Relaxed structures: Cmcm CsCuO(110) on P63/mmc WSe2(0001)

2 cells of CsCuO(110) on 6 of WSe2(0001), with [1-10] along [1-100]; the film is strained by +0.7% and −3.6% in the plane and +1.9% along its normal. The learned potential PET-MAD placed the film on the substrate, for up to three pairs of terminations. DFT then relaxed up to 6 Å on each side of the interface, with the rest of the substrate held and the rest of the film rigid, and the same atoms of each slab alone.

The interface (20 Cs, 20 Cu, 20 O, 48 Se and 24 W atoms), relaxed in r2SCAN+rVV10:
132
Lattice="0 5.7146 0 -9.8979 0 0 0 0 64" pbc="T T F"
Se -8.242 0.946 6.565
Se -4.942 0.946 6.565
Se -1.643 0.946 6.565
Se -9.892 3.803 6.565
Se -6.592 3.803 6.565
Se -3.293 3.803 6.565
W -9.894 1.898 8.228
W -6.595 1.898 8.228
W -3.296 1.898 8.228
W -8.245 4.755 8.228
W -4.945 4.755 8.228
W -1.646 4.755 8.228
Se -8.245 0.945 9.889
Se -4.945 0.945 9.889
Se -1.646 0.945 9.889
Se -9.894 3.803 9.889
Se -6.595 3.803 9.889
Se -3.296 3.803 9.889
Se -6.599 1.905 13.205
Se -3.299 1.905 13.205
Se 0 1.905 13.205
Se -8.248 4.762 13.205
Se -4.949 4.762 13.205
Se -1.65 4.762 13.205
W -8.248 0.952 14.871
W -4.949 0.952 14.871
W -1.65 0.952 14.871
W -6.599 3.81 14.871
W -3.299 3.81 14.871
W 0 3.81 14.871
Se -6.599 1.905 16.537
Se -3.299 1.905 16.537
Se 0 1.905 16.537
Se -8.248 4.762 16.537
Se -4.949 4.762 16.537
Se -1.65 4.762 16.537
Se -8.248 0.952 19.747
Se -4.949 0.952 19.747
Se -1.65 0.952 19.747
Se -6.599 3.81 19.747
Se -3.299 3.81 19.747
Se 0 3.81 19.747
W -6.599 1.905 21.413
W -3.299 1.905 21.413
W 0 1.905 21.413
W -8.248 4.762 21.413
W -4.949 4.762 21.413
W -1.65 4.762 21.413
Se -8.248 0.952 23.079
Se -4.949 0.952 23.079
Se -1.65 0.952 23.079
Se -6.599 3.81 23.079
Se -3.299 3.81 23.079
Se 0 3.81 23.079
Se -6.6 1.877 26.333
Se -3.303 1.882 26.336
Se 0 1.881 26.334
Se -8.248 4.737 26.338
Se -4.952 4.737 26.337
Se -1.651 4.739 26.328
W -8.246 0.93 28.006
W -4.956 0.928 28.006
W -1.65 0.923 28
W -6.599 3.775 28.005
W -3.296 3.792 28.002
W -0.008 3.788 28.002
Se -6.6 1.877 29.682
Se -3.296 1.887 29.657
Se -0.008 1.885 29.663
Se -8.249 4.729 29.661
Se -4.953 4.731 29.668
Se -1.651 4.741 29.677
Cs -8.907 0.532 33.009
Cs -4.002 0.511 33.017
O -1.511 2.086 34.049
O -6.463 2.085 34.069
Cu -7.696 3.239 34.699
Cu -5.225 3.235 34.694
Cu -2.745 3.234 34.688
Cu -0.277 3.24 34.68
O -8.939 4.39 35.348
O -3.983 4.382 35.354
Cs -6.462 0.242 36.388
Cs -1.51 0.245 36.374
Cs -8.938 3.312 38.236
Cs -3.989 3.312 38.236
O -6.466 4.928 39.223
O -1.517 4.928 39.223
Cu -7.702 0.341 39.942
Cu -5.226 0.333 39.944
Cu -2.753 0.341 39.942
Cu -0.277 0.333 39.944
O -8.941 1.461 40.664
O -3.992 1.461 40.664
Cs -6.464 3.076 41.653
Cs -1.515 3.076 41.653
Cs -8.938 0.377 43.514
Cs -3.989 0.377 43.514
O -6.466 1.992 44.5
O -1.517 1.992 44.5
Cu -7.702 3.12 45.22
Cu -5.226 3.112 45.222
Cu -2.753 3.12 45.22
Cu -0.277 3.112 45.222
O -8.941 4.241 45.942
O -3.992 4.241 45.942
Cs -6.464 0.141 46.93
Cs -1.515 0.141 46.93
Cs -8.938 3.156 48.791
Cs -3.989 3.156 48.791
O -6.466 4.771 49.778
O -1.517 4.771 49.778
Cu -7.702 0.184 50.497
Cu -5.226 0.176 50.499
Cu -2.753 0.184 50.497
Cu -0.277 0.176 50.499
O -8.941 1.305 51.219
O -3.992 1.305 51.219
Cs -6.464 2.92 52.208
Cs -1.515 2.92 52.208
Cs -8.941 0.262 54.053
Cs -3.991 0.262 54.053
O -6.471 1.822 55.115
O -1.522 1.822 55.115
Cu -7.71 2.981 55.781
Cu -5.232 2.979 55.778
Cu -2.761 2.981 55.781
Cu -0.283 2.979 55.778
O -8.947 4.133 56.435
O -3.998 4.133 56.435
Cs -6.46 5.684 57.434
Cs -1.511 5.684 57.434

The strained slab of Cmcm CsCuO(110) alone (20 Cs, 20 Cu and 20 O atoms), relaxed in r2SCAN+rVV10:
60
Lattice="0 5.7146 0 -9.8979 0 0 0 0 38.4" pbc="T T F"
Cs -8.919 0.511 7.034
Cs -3.98 0.508 7.038
O -6.463 2.066 7.999
O -1.514 2.069 7.992
Cu -2.747 3.222 8.648
Cu -0.281 3.224 8.645
Cu -7.696 3.222 8.65
Cu -5.229 3.221 8.65
O -8.938 4.377 9.309
O -3.989 4.375 9.312
Cs -6.46 0.23 10.375
Cs -1.507 0.235 10.37
Cs -8.94 3.315 12.223
Cs -3.991 3.315 12.223
O -6.468 4.93 13.21
O -1.519 4.93 13.21
Cu -7.704 0.343 13.929
Cu -5.228 0.335 13.931
Cu -2.755 0.343 13.929
Cu -0.279 0.335 13.931
O -8.943 1.464 14.651
O -3.994 1.464 14.651
Cs -6.466 3.078 15.639
Cs -1.517 3.078 15.639
Cs -8.94 0.379 17.5
Cs -3.991 0.379 17.5
O -6.468 1.994 18.487
O -1.519 1.994 18.487
Cu -7.704 3.122 19.206
Cu -5.228 3.114 19.208
Cu -2.755 3.122 19.206
Cu -0.279 3.114 19.208
O -8.943 4.243 19.928
O -3.994 4.243 19.928
Cs -6.466 0.143 20.917
Cs -1.517 0.143 20.917
Cs -8.94 3.159 22.778
Cs -3.991 3.159 22.778
O -6.468 4.774 23.765
O -1.519 4.774 23.765
Cu -7.704 0.187 24.484
Cu -5.228 0.179 24.486
Cu -2.755 0.187 24.484
Cu -0.279 0.179 24.486
O -8.943 1.308 25.206
O -3.994 1.308 25.206
Cs -6.466 2.922 26.194
Cs -1.517 2.922 26.194
Cs -8.943 0.265 28.039
Cs -3.994 0.265 28.039
O -6.473 1.824 29.102
O -1.524 1.824 29.102
Cu -7.712 2.983 29.767
Cu -5.234 2.982 29.765
Cu -2.763 2.983 29.767
Cu -0.285 2.982 29.765
O -8.949 4.135 30.422
O -4 4.135 30.422
Cs -6.462 5.686 31.421
Cs -1.513 5.686 31.421
